Relaxed point defects in Ir3Si5 (P21/c)

Each is one defect in a periodic cell, named by the atoms that it adds and removes. Nearby atoms may have rearranged, and its site needn't be the most stable one. Unless it was free, the lattice is the bulk crystal's, which may come from another functional.

Hg in place of one Ir atom (HgIr47Si80, charge +2, atomic moments summing to 0.7 μB), relaxed in r2SCAN:
128
Lattice="-5.1598 0 10.3474 -12.8536 0 0.0011 0 -14.2235 0" pbc="T T T"
Ir -1.522 -9.475 0.067
Ir -7.944 -9.442 0.071
Si -4.223 -0.902 0.093
Si -7.243 -4.873 0.701
Si -0.828 -4.877 0.699
Si -2.049 -7.265 0.785
Si -8.46 -7.248 0.791
Si -13.244 -11.996 0.873
Hg -10.646 -12.684 1.044
Si -6.588 -12.085 0.962
Ir -10.613 -8.402 1.072
Ir -4.174 -8.441 1.071
Si -7.855 -1.631 1.128
Si -1.455 -1.608 1.123
Ir -4.26 -12.819 1.158
Ir -5.584 -2.38 1.38
Ir -12.006 -2.342 1.386
Si -3.227 -10.637 1.495
Si -9.594 -10.503 1.566
Si -11.6 -6.282 1.709
Si -5.166 -6.304 1.704
Si -6.443 -8.658 1.786
Si -12.886 -8.637 1.772
Si -10.298 -3.999 2.015
Si -3.86 -3.999 1.998
Si -5.805 -0.19 2.13
Si -12.28 -0.159 2.161
Ir -8.087 -13.634 2.364
Ir -1.689 -13.589 2.355
Ir -8.001 -3.6 2.521
Ir -1.562 -3.586 2.516
Ir -13.864 -10.67 2.684
Ir -7.432 -10.692 2.665
Ir -13.744 -6.492 2.818
Ir -7.308 -6.495 2.824
Si -3.19 -7.283 3.048
Si -9.6 -7.263 3.056
Si -5.139 -11.104 3.186
Si -8.977 -1.559 3.387
Si -2.551 -1.561 3.393
Si -10.277 -13.417 3.475
Si -3.841 -13.424 3.466
Si -11.71 -10.887 3.486
Si -12.23 -3.537 3.693
Si -5.799 -3.54 3.681
Ir -9.841 -9.454 3.819
Ir -3.418 -9.475 3.805
Ir -11.182 -5.704 4.025
Ir -4.752 -5.714 4.022
Si -14.008 -8.672 4.061
Si -7.537 -8.704 4.062
Ir -11.249 -1.34 4.103
Ir -4.815 -1.342 4.104
Si -8.836 -4.979 4.239
Si -2.419 -4.974 4.225
Si -13.397 -0.153 4.397
Si -6.951 -0.165 4.389
Si -14.625 -11.991 4.475
Si -8.169 -12.01 4.468
Si -11.215 -7.971 5.107
Si -4.792 -8.001 5.09
Ir -7.474 -2.353 5.102
Ir -13.898 -2.345 5.104
Ir -4.113 -11.889 5.239
Ir -10.526 -11.892 5.251
Si -13.222 -6.212 5.261
Si -6.785 -6.219 5.268
Si -4.626 -14.088 5.946
Si -9.825 -2.253 5.871
Si -3.397 -2.258 5.871
Si -11.033 -14.09 5.96
Si -15.596 -9.239 6.12
Si -9.159 -9.231 6.134
Ir -13.179 -12.904 6.245
Ir -6.757 -12.906 6.237
Ir -13.257 -8.51 6.329
Ir -6.826 -8.516 6.336
Si -10.45 -5.507 6.299
Si -4.028 -5.51 6.294
Ir -14.601 -4.746 6.544
Si -5.789 -10.695 6.638
Ir -8.167 -4.752 6.554
Si -12.214 -10.693 6.689
Si -15.44 -12.665 6.922
Si -14.17 -0.816 6.868
Si -7.754 -0.824 6.867
Si -9.014 -12.672 6.971
Si -6.441 -3.143 7.145
Si -12.865 -3.129 7.166
Si -14.829 -6.938 7.298
Si -8.401 -6.94 7.301
Ir -10.696 -7.731 7.531
Ir -4.268 -7.733 7.533
Ir -10.572 -3.533 7.69
Ir -4.158 -3.53 7.693
Ir -16.439 -10.635 7.823
Ir -10.018 -10.635 7.826
Ir -16.326 -0.632 7.978
Ir -9.889 -0.625 7.995
Si -12.164 -14.063 8.201
Si -5.791 -14.082 8.199
Si -7.726 -10.207 8.324
Si -14.143 -10.23 8.36
Si -12.841 -7.915 8.643
Si -6.41 -7.92 8.65
Si -11.557 -5.56 8.568
Si -5.136 -5.559 8.566
Si -14.803 -3.609 8.838
Ir -6.053 -11.867 8.909
Si -8.379 -3.59 8.854
Ir -12.422 -11.873 8.978
Si -16.653 -12.659 9.08
Si -10.134 -12.614 9.228
Ir -13.725 -1.445 9.166
Ir -7.347 -1.409 9.199
Ir -13.829 -5.785 9.276
Ir -7.404 -5.792 9.278
Si -11.394 -2.166 9.41
Si -5.045 -2.167 9.391
Si -17.177 -9.333 9.642
Si -10.756 -9.344 9.644
Si -9.541 -6.967 9.56
Si -15.968 -6.947 9.554
Si -13.66 -13.445 10.247
Si -7.427 -13.354 10.231
Ir -16.489 -4.761 10.282
Ir -10.052 -4.778 10.279
Si -15.766 -1.117 10.329

Fe in place of one Ir atom (FeIr47Si80, charge -2, atomic moments summing to 1.1 μB), relaxed in r2SCAN:
128
Lattice="-5.1598 0 10.3474 -12.8536 0 0.0011 0 -14.2235 0" pbc="T T T"
Ir -7.952 -9.452 0.056
Ir -1.518 -9.438 0.064
Si -10.639 -0.896 0.084
Si -4.213 -0.894 0.077
Si -7.238 -4.885 0.703
Si -8.479 -7.264 0.783
Si -0.835 -4.946 0.787
Si -13.012 -12.086 0.94
Si -6.584 -12.094 0.939
Si -2.006 -7.245 0.853
Ir -10.667 -12.826 1.141
Ir -4.247 -12.827 1.142
Ir -4.19 -8.455 1.053
Ir -10.608 -8.438 1.064
Si -7.879 -1.618 1.12
Si -1.45 -1.603 1.118
Ir -12.013 -2.361 1.377
Ir -5.596 -2.365 1.366
Si -9.635 -10.636 1.486
Si -3.197 -10.636 1.488
Si -11.696 -6.328 1.739
Si -5.148 -6.323 1.704
Si -6.449 -8.668 1.77
Si -12.899 -8.616 1.839
Si -10.309 -4.024 2.015
Si -3.866 -3.995 2.01
Si -12.249 -0.17 2.114
Si -5.819 -0.175 2.119
Ir -8.113 -13.608 2.347
Ir -1.688 -13.607 2.341
Ir -7.998 -3.598 2.519
Ir -1.579 -3.55 2.524
Ir -13.867 -10.725 2.638
Ir -7.426 -10.702 2.645
Fe -13.754 -6.525 2.802
Ir -7.31 -6.503 2.809
Si -9.618 -7.279 3.034
Si -3.091 -7.269 3.028
Si -11.572 -11.081 3.173
Si -5.123 -11.078 3.172
Si -8.983 -1.565 3.384
Si -2.554 -1.542 3.386
Si -10.267 -13.416 3.457
Si -3.832 -13.413 3.46
Si -12.254 -3.55 3.668
Si -5.795 -3.534 3.674
Ir -9.835 -9.476 3.798
Ir -3.397 -9.465 3.8
Si -13.941 -8.664 4
Si -7.554 -8.715 4.044
Ir -11.163 -5.705 4.019
Ir -4.751 -5.719 4.009
Si -2.365 -5.058 4.15
Ir -11.252 -1.33 4.096
Ir -4.827 -1.323 4.103
Si -8.835 -4.995 4.225
Si -13.389 -0.139 4.377
Si -6.963 -0.149 4.378
Si -14.609 -11.973 4.464
Si -8.184 -11.986 4.461
Si -11.234 -7.996 5.068
Si -4.779 -7.995 5.072
Ir -13.894 -2.324 5.107
Ir -7.475 -2.338 5.102
Ir -10.532 -11.89 5.23
Ir -4.108 -11.887 5.234
Si -13.253 -6.251 5.154
Si -6.783 -6.221 5.253
Si -3.387 -2.255 5.864
Si -9.828 -2.243 5.872
Si -11.049 -14.079 5.952
Si -4.618 -14.077 5.958
Si -15.583 -9.236 6.104
Si -9.166 -9.225 6.112
Ir -13.183 -12.896 6.242
Ir -6.758 -12.898 6.237
Ir -13.256 -8.521 6.325
Ir -6.824 -8.509 6.321
Si -10.453 -5.503 6.291
Si -4.02 -5.499 6.28
Ir -14.6 -4.752 6.515
Ir -8.163 -4.748 6.545
Si -12.207 -10.692 6.652
Si -5.781 -10.69 6.663
Si -15.456 -12.665 6.949
Si -9.028 -12.666 6.946
Si -14.174 -0.807 6.877
Si -7.746 -0.808 6.872
Si -12.876 -3.133 7.159
Si -6.449 -3.122 7.172
Si -14.822 -6.931 7.284
Si -8.396 -6.937 7.301
Ir -10.693 -7.725 7.522
Ir -4.264 -7.722 7.522
Ir -10.577 -3.524 7.695
Ir -4.155 -3.52 7.691
Ir -16.434 -10.627 7.818
Ir -10.006 -10.631 7.811
Ir -16.323 -0.616 7.991
Ir -9.894 -0.618 7.985
Si -12.187 -14.052 8.217
Si -5.759 -14.05 8.219
Si -14.135 -10.225 8.334
Si -7.709 -10.215 8.354
Si -12.84 -7.917 8.631
Si -6.409 -7.91 8.646
Si -11.55 -5.562 8.568
Si -5.131 -5.552 8.578
Si -14.811 -3.595 8.844
Si -8.37 -3.591 8.861
Ir -12.413 -11.859 8.965
Ir -5.988 -11.857 8.965
Si -16.559 -12.611 9.217
Si -10.131 -12.613 9.215
Ir -13.762 -1.403 9.19
Ir -7.334 -1.4 9.183
Ir -13.824 -5.789 9.273
Ir -7.402 -5.79 9.284
Si -11.423 -2.133 9.396
Si -4.993 -2.144 9.41
Si -10.76 -9.35 9.634
Si -15.968 -6.96 9.563
Si -9.526 -6.97 9.562
Si -17.192 -9.345 9.651
Si -13.792 -13.334 10.254
Si -7.362 -13.334 10.257
Ir -16.485 -4.783 10.294
Ir -10.048 -4.777 10.283

Fe in place of one Ir atom (FeIr47Si80, charge -3), loosely relaxed in r2SCAN:
128
Lattice="-5.1598 0 10.3474 -12.8536 0 0.0011 0 -14.2235 0" pbc="T T T"
Ir -7.969 -9.442 0.06
Ir -1.529 -9.448 0.064
Si -4.217 -0.897 0.078
Si -10.662 -0.795 0.11
Si -7.25 -4.865 0.701
Si -0.828 -4.881 0.704
Si -8.481 -7.263 0.783
Si -2.045 -7.27 0.785
Si -6.612 -12.157 0.938
Si -12.89 -12.138 0.967
Ir -10.608 -8.46 1.071
Ir -4.186 -8.452 1.06
Si -7.911 -1.583 1.102
Si -1.439 -1.593 1.128
Fe -10.714 -12.806 1.241
Ir -4.237 -12.84 1.151
Ir -5.62 -2.375 1.345
Si -9.654 -10.733 1.444
Ir -12.025 -2.352 1.38
Si -3.19 -10.659 1.49
Si -11.599 -6.324 1.707
Si -5.174 -6.321 1.699
Si -12.875 -8.689 1.785
Si -6.457 -8.686 1.765
Si -10.308 -3.983 1.991
Si -3.882 -3.985 1.992
Si -5.835 -0.182 2.106
Si -12.19 -0.123 2.098
Ir -8.13 -13.609 2.325
Ir -1.681 -13.621 2.365
Ir -8.014 -3.586 2.518
Ir -1.582 -3.593 2.52
Ir -13.852 -10.723 2.643
Ir -7.428 -10.72 2.633
Ir -13.749 -6.503 2.819
Ir -7.323 -6.499 2.81
Si -9.613 -7.301 3.044
Si -3.185 -7.296 3.041
Si -11.521 -11.175 3.087
Si -5.13 -11.125 3.179
Si -10.29 -13.409 3.392
Si -2.554 -1.554 3.398
Si -8.986 -1.54 3.391
Si -3.825 -13.426 3.476
Si -12.23 -3.525 3.676
Si -5.809 -3.525 3.669
Ir -9.836 -9.492 3.791
Ir -3.41 -9.486 3.79
Si -13.976 -8.747 4.044
Si -7.558 -8.741 4.034
Ir -11.185 -5.717 4.017
Ir -4.76 -5.718 4.009
Ir -11.252 -1.338 4.114
Ir -4.834 -1.325 4.1
Si -8.849 -4.984 4.222
Si -2.418 -4.985 4.228
Si -8.202 -11.998 4.447
Si -13.377 -0.151 4.389
Si -6.973 -0.146 4.369
Si -14.603 -12.001 4.487
Si -11.21 -8.016 5.075
Si -4.789 -8.011 5.076
Ir -13.911 -2.343 5.109
Ir -7.481 -2.336 5.109
Ir -10.54 -11.894 5.222
Si -6.8 -6.225 5.248
Ir -4.083 -11.904 5.252
Si -13.223 -6.223 5.257
Si -9.832 -2.226 5.883
Si -3.418 -2.24 5.889
Si -11.061 -14.072 5.961
Si -4.616 -14.08 5.973
Si -15.595 -9.242 6.109
Si -9.155 -9.248 6.104
Ir -6.764 -12.895 6.226
Ir -13.185 -12.894 6.261
Ir -13.244 -8.5 6.312
Ir -6.823 -8.508 6.307
Si -10.464 -5.502 6.294
Si -4.035 -5.514 6.288
Ir -14.602 -4.752 6.548
Ir -8.181 -4.754 6.543
Si -12.201 -10.693 6.658
Si -5.764 -10.704 6.685
Si -9.039 -12.675 6.934
Si -14.195 -0.797 6.873
Si -7.734 -0.797 6.885
Si -15.442 -12.693 7.116
Si -12.897 -3.104 7.189
Si -6.469 -3.12 7.186
Si -14.833 -6.942 7.292
Si -8.402 -6.949 7.291
Ir -10.695 -7.729 7.518
Ir -4.277 -7.709 7.509
Ir -4.179 -3.568 7.691
Ir -10.589 -3.522 7.699
Ir -16.443 -10.591 7.811
Ir -9.983 -10.63 7.806
Ir -16.375 -0.72 7.956
Ir -9.901 -0.619 7.986
Si -5.738 -14.05 8.236
Si -12.213 -14.034 8.263
Si -14.124 -10.225 8.311
Si -7.684 -10.306 8.363
Si -12.843 -7.917 8.636
Si -6.418 -7.936 8.629
Si -11.568 -5.557 8.563
Si -5.144 -5.582 8.565
Si -14.841 -3.583 8.859
Si -8.392 -3.59 8.858
Ir -5.928 -11.882 9.022
Ir -12.377 -11.824 8.991
Si -10.12 -12.619 9.222
Ir -13.794 -1.418 9.172
Ir -7.343 -1.414 9.199
Si -16.331 -12.579 9.335
Ir -13.838 -5.785 9.276
Ir -7.417 -5.797 9.277
Si -11.453 -2.107 9.384
Si -4.991 -2.137 9.406
Si -10.779 -9.383 9.635
Si -15.976 -6.984 9.558
Si -9.549 -6.982 9.55
Si -17.198 -9.396 9.659
Si -14.035 -13.167 10.131
Si -7.326 -13.337 10.282
Ir -16.496 -4.792 10.286
Ir -10.057 -4.792 10.277

Fe in place of one Ir atom (FeIr95Si160, charge -1), relaxed in r2SCAN:
256
Lattice="-11.5866 0 10.348 14.1206 0 10.3457 1.267 14.2235 10.3469" pbc="T T T"
Ir -1.692 0.612 2.353
Si 1.284 3.137 3.173
Si 2.585 0.806 3.463
Si -1.754 2.25 4.466
Ir 2.315 2.333 5.234
Si 1.801 0.145 5.961
Si -4.625 0.151 5.96
Si 3.68 4.987 6.113
Ir -0.335 1.326 6.244
Ir 6.09 1.325 6.242
Ir -0.41 5.704 6.316
Si 0.642 3.53 6.655
Si -2.605 1.557 6.949
Si 3.819 1.554 6.95
Ir 2.154 6.496 7.524
Ir -3.585 3.592 7.818
Ir 2.843 3.59 7.819
Si -5.767 0.172 8.223
Si 0.661 0.17 8.225
Si 7.087 0.169 8.223
Si -1.288 3.99 8.337
Si 5.139 3.989 8.342
Si 0.004 6.305 8.629
Si 1.289 8.664 8.564
Ir -5.996 2.364 8.97
Ir 0.432 2.363 8.97
Ir 6.858 2.361 8.969
Si -3.709 1.612 9.22
Si 2.717 1.609 9.221
Si 9.145 1.61 9.22
Ir -0.981 8.438 9.273
Si 1.425 12.095 9.401
Si -4.341 4.875 9.638
Si 2.087 4.874 9.638
Si 8.521 4.876 9.642
Si -3.118 7.259 9.552
Si 3.307 7.257 9.557
Si -7.374 0.89 10.258
Si -0.946 0.888 10.257
Si 5.48 0.887 10.257
Si 11.909 0.893 10.258
Ir 2.793 9.446 10.285
Ir -6.694 4.773 10.408
Ir -0.265 4.774 10.404
Ir 6.164 4.772 10.407
Si -0.779 6.963 11.13
Si 5.651 6.962 11.134
Si 0.44 9.348 11.05
Si -5.326 2.126 11.29
Si 1.102 2.124 11.29
Si 7.53 2.126 11.29
Ir -2.917 5.784 11.413
Ir 3.511 5.782 11.415
Ir 9.937 5.78 11.414
Ir -9.411 1.399 11.497
Ir -2.985 1.4 11.498
Ir 3.442 1.4 11.498
Ir 9.869 1.4 11.496
Si -0.189 12.61 11.472
Ir 2.096 11.857 11.722
Si -8.372 3.585 11.836
Si -1.937 3.582 11.833
Si 4.491 3.58 11.835
Si 10.92 3.587 11.836
Si -5.19 5.557 12.122
Si 1.239 5.555 12.122
Si 7.673 5.555 12.124
Si -3.908 7.916 12.052
Si 2.522 7.915 12.055
Si 8.96 7.905 12.058
Si -2.61 10.232 12.348
Si 3.818 10.232 12.349
Si 1.868 14.05 12.469
Ir -6.851 0.613 12.701
Ir -0.424 0.618 12.7
Ir 6.002 0.613 12.699
Ir -0.314 10.63 12.873
Ir 6.113 10.629 12.875
Ir -6.166 3.521 12.994
Ir 0.261 3.522 12.993
Ir 6.689 3.521 12.995
Ir 13.113 3.529 12.995
Ir -6.053 7.724 13.165
Ir 0.373 7.724 13.166
Ir 6.801 7.724 13.165
Si -8.361 6.94 13.388
Si -1.921 6.937 13.395
Si 4.508 6.937 13.397
Si 11.019 6.963 13.383
Si -3.869 3.123 13.518
Si 2.559 3.122 13.518
Si 8.992 3.137 13.516
Si -1.291 12.667 13.744
Si 5.136 12.665 13.744
Si -2.571 0.801 13.813
Si 3.854 0.8 13.814
Si 10.283 0.808 13.812
Si -4.542 10.693 14.032
Si 1.886 10.692 14.032
Si 8.317 10.687 14.031
Ir -8.573 4.746 14.147
Ir -2.147 4.746 14.145
Ir 4.279 4.746 14.146
Ir 10.712 4.761 14.138
Si -6.292 5.504 14.393
Si 0.139 5.5 14.397
Si 6.567 5.501 14.394
Si 12.998 5.576 14.357
Ir -3.494 8.512 14.37
Ir 2.933 8.512 14.372
Ir 9.363 8.505 14.364
Ir -3.561 12.895 14.452
Ir 2.865 12.892 14.451
Si -7.587 9.23 14.575
Si -1.154 9.236 14.58
Si 5.274 9.234 14.581
Si 0.727 14.076 14.733
Si 7.155 14.072 14.733
Si -6.92 2.237 14.813
Si -0.493 2.236 14.813
Si 5.933 2.237 14.813
Si -9.963 6.221 15.424
Si -3.526 6.219 15.433
Si 2.901 6.219 15.434
Si 9.333 6.226 15.421
Si 13.711 7.973 15.517
Ir -6.212 11.886 15.46
Ir 0.214 11.885 15.46
Ir 6.641 11.883 15.46
Ir -2.846 2.334 15.581
Ir 3.581 2.335 15.582
Ir 10.012 2.341 15.579
Si -5.534 8.002 15.607
Si 0.895 8.002 15.612
Si 7.327 8.002 15.609
Si -2.138 11.985 16.229
Si 4.287 11.982 16.23
Si 10.722 11.972 16.219
Si -3.357 0.143 16.309
Si 3.066 0.145 16.307
Si -1.475 4.986 16.465
Si 4.95 4.987 16.465
Si 11.379 4.984 16.451
Ir 0.931 1.33 16.59
Ir 7.357 1.329 16.588
Si -9.205 8.72 16.638
Si -2.769 8.719 16.648
Si 10.092 8.724 16.632
Ir -5.564 5.709 16.67
Ir 0.864 5.712 16.673
Ir 7.29 5.71 16.669
Si 3.654 8.719 16.653
Ir -6.913 9.474 16.895
Ir -0.484 9.474 16.898
Ir 5.943 9.473 16.899
Ir 12.369 9.469 16.872
Si -4.517 3.528 17.009
Si 1.908 3.531 17.013
Si 8.337 3.532 17.006
Si -6.487 13.417 17.228
Si -0.058 13.417 17.23
Si 6.367 13.415 17.229
Si -1.339 1.555 17.298
Si 5.085 1.557 17.299
Si -5.189 11.095 17.522
Si 1.236 11.097 17.527
Si 7.662 11.096 17.526
Si -7.14 7.285 17.643
Si 5.714 7.283 17.65
Si 12.146 7.286 17.63
Si -0.709 7.285 17.654
Ir -3.004 6.497 17.875
Ir 3.421 6.498 17.876
Ir 9.848 6.497 17.872
Ir -9.319 10.699 18.047
Ir -2.892 10.699 18.048
Ir 9.961 10.699 18.043
Ir 3.533 10.698 18.05
Ir -2.317 3.591 18.168
Ir 4.107 3.593 18.17
Ir -2.206 13.608 18.341
Ir 4.22 13.605 18.343
Ir 10.647 13.607 18.341
Si 1.926 0.174 18.571
Si -0.022 3.998 18.703
Si 6.404 3.99 18.691
Si -3.866 8.663 18.924
Si 2.551 8.669 18.934
Si 8.983 8.665 18.909
Si -5.15 6.305 18.986
Si 1.274 6.31 18.998
Si 7.701 6.306 18.986
Si -7.121 10.639 19.205
Si -0.689 10.633 19.215
Si 5.726 10.635 19.216
Si 12.162 10.636 19.19
Ir 1.699 2.367 19.32
Ir -6.073 12.82 19.544
Ir 0.355 12.818 19.544
Ir 6.78 12.817 19.544
Ir 13.207 12.821 19.541
Si 3.982 1.612 19.569
Ir -6.141 8.437 19.626
Ir 0.285 8.432 19.639
Ir 6.71 8.437 19.627
Si 9.122 12.093 19.75
Si -3.732 12.093 19.751
Si 2.694 12.084 19.761
Si -1.843 7.255 19.915
Si 4.568 7.26 19.919
Si 3.348 4.873 20
Ir -2.365 9.448 20.638
Ir 4.053 9.443 20.647
Ir 10.487 9.448 20.628
Ir 1.002 4.783 20.763
Si -8.112 13.33 20.784
Si -1.683 13.329 20.784
Si 4.742 13.326 20.787
Si 11.17 13.33 20.783
Si -4.713 9.343 21.404
Si 8.133 9.345 21.398
Si 0.527 6.986 21.55
Si 6.901 6.961 21.484
Si 1.699 9.285 21.461
Si 2.368 2.139 21.643
Ir 4.766 5.783 21.768
Si -5.347 12.608 21.821
Si 1.08 12.603 21.822
Si 7.504 12.606 21.821
Ir -3.062 11.857 22.07
Ir 3.367 11.856 22.077
Ir 9.792 11.858 22.07
Si 3.689 7.899 22.43
Si 2.476 5.621 22.507
Si -1.34 10.226 22.707
Si 5.075 10.208 22.71
Si -3.291 14.048 22.818
Si 3.135 14.047 22.818
Si 9.563 14.05 22.817
Ir 0.956 10.629 23.226
Ir 7.381 10.627 23.22
Fe 1.636 7.716 23.505
Si -0.024 12.663 24.089
Si 6.4 12.66 24.087
Si 3.14 10.675 24.378
Ir 4.191 8.506 24.709
Ir -2.295 12.892 24.799
Ir 4.132 12.89 24.799
Si 0.151 9.17 24.875
Si 1.996 14.076 25.079
Si 8.42 14.074 25.079
Ir 1.485 11.89 25.805
Si 5.555 11.981 26.572
Si 1.209 13.417 27.574
Si 2.505 11.09 27.859
Ir 5.487 13.607 28.688

Mn in place of one Ir atom (Ir47MnSi80, atomic moments summing to 1.8 μB), loosely relaxed in r2SCAN:
128
Lattice="-5.1598 0 10.3474 -12.8536 0 0.0011 0 -14.2235 0" pbc="T T T"
Ir -7.947 -9.451 0.063
Ir -1.526 -9.446 0.064
Si -4.214 -0.892 0.085
Si -10.642 -0.812 0.094
Si -7.256 -4.873 0.708
Si -0.828 -4.874 0.707
Si -8.475 -7.265 0.784
Si -2.042 -7.259 0.785
Si -6.605 -12.114 0.933
Si -12.959 -12.146 0.963
Ir -10.606 -8.456 1.071
Ir -4.177 -8.442 1.072
Si -7.889 -1.603 1.115
Si -1.439 -1.602 1.127
Mn -10.656 -12.82 1.183
Ir -4.252 -12.822 1.15
Ir -5.598 -2.365 1.376
Ir -12.016 -2.348 1.382
Si -9.63 -10.689 1.453
Si -3.201 -10.647 1.473
Si -11.597 -6.311 1.706
Si -5.172 -6.306 1.707
Si -12.877 -8.676 1.789
Si -6.452 -8.669 1.784
Si -10.302 -3.985 2.003
Si -3.872 -3.992 2.001
Si -5.834 -0.172 2.118
Si -12.192 -0.125 2.086
Ir -8.136 -13.603 2.352
Ir -1.689 -13.613 2.36
Ir -8.005 -3.588 2.524
Ir -1.574 -3.592 2.524
Ir -13.857 -10.717 2.633
Ir -7.427 -10.71 2.642
Ir -13.746 -6.498 2.819
Ir -7.322 -6.497 2.817
Si -11.518 -11.17 3.069
Si -9.613 -7.29 3.05
Si -3.182 -7.287 3.054
Si -5.131 -11.118 3.155
Si -10.296 -13.393 3.421
Si -2.551 -1.555 3.39
Si -8.983 -1.544 3.39
Si -3.834 -13.419 3.468
Si -12.224 -3.522 3.683
Si -5.804 -3.528 3.683
Ir -9.854 -9.482 3.791
Ir -3.417 -9.485 3.793
Si -13.981 -8.743 4.047
Si -7.571 -8.736 4.046
Ir -11.184 -5.713 4.021
Ir -4.757 -5.713 4.023
Ir -11.251 -1.327 4.105
Ir -4.828 -1.324 4.104
Si -8.846 -4.979 4.231
Si -2.414 -4.979 4.234
Si -13.381 -0.152 4.383
Si -6.969 -0.145 4.387
Si -14.592 -11.998 4.455
Si -8.181 -12.002 4.453
Si -11.225 -8.006 5.083
Si -4.795 -8.004 5.085
Ir -13.913 -2.341 5.111
Ir -7.484 -2.336 5.11
Ir -10.519 -11.881 5.236
Ir -4.092 -11.881 5.241
Si -13.224 -6.223 5.261
Si -6.798 -6.222 5.259
Si -9.839 -2.226 5.886
Si -3.411 -2.232 5.89
Si -11.052 -14.067 5.951
Si -4.622 -14.072 5.959
Si -15.605 -9.251 6.114
Si -9.18 -9.25 6.105
Ir -13.185 -12.893 6.247
Ir -6.754 -12.894 6.249
Ir -13.263 -8.516 6.325
Ir -6.836 -8.516 6.32
Si -10.458 -5.496 6.296
Si -4.03 -5.499 6.297
Ir -14.598 -4.746 6.555
Ir -8.173 -4.744 6.55
Si -12.21 -10.697 6.651
Si -5.781 -10.696 6.67
Si -14.177 -0.803 6.878
Si -7.748 -0.804 6.884
Si -15.464 -12.678 6.978
Si -9.036 -12.671 6.95
Si -12.887 -3.109 7.189
Si -6.458 -3.11 7.188
Si -14.835 -6.94 7.296
Si -8.408 -6.939 7.291
Ir -10.699 -7.729 7.525
Ir -4.274 -7.731 7.527
Ir -10.586 -3.518 7.702
Ir -4.16 -3.523 7.702
Ir -16.429 -10.636 7.833
Ir -10.01 -10.633 7.822
Ir -16.33 -0.62 7.988
Ir -9.905 -0.612 7.991
Si -12.205 -14.048 8.241
Si -5.757 -14.044 8.235
Si -14.134 -10.22 8.33
Si -7.711 -10.236 8.343
Si -12.844 -7.917 8.64
Si -6.423 -7.919 8.637
Si -11.567 -5.555 8.563
Si -5.139 -5.56 8.564
Si -14.816 -3.58 8.869
Si -8.385 -3.58 8.862
Ir -12.428 -11.855 8.968
Ir -5.98 -11.855 8.98
Si -10.145 -12.614 9.222
Ir -13.773 -1.406 9.188
Ir -7.337 -1.4 9.197
Si -16.52 -12.601 9.316
Ir -13.839 -5.786 9.278
Ir -7.411 -5.784 9.275
Si -11.432 -2.123 9.405
Si -4.985 -2.125 9.415
Si -17.197 -9.36 9.644
Si -10.76 -9.35 9.638
Si -15.973 -6.97 9.565
Si -9.545 -6.966 9.56
Si -13.891 -13.284 10.277
Si -7.361 -13.328 10.27
Ir -16.493 -4.776 10.285
Ir -10.064 -4.776 10.281
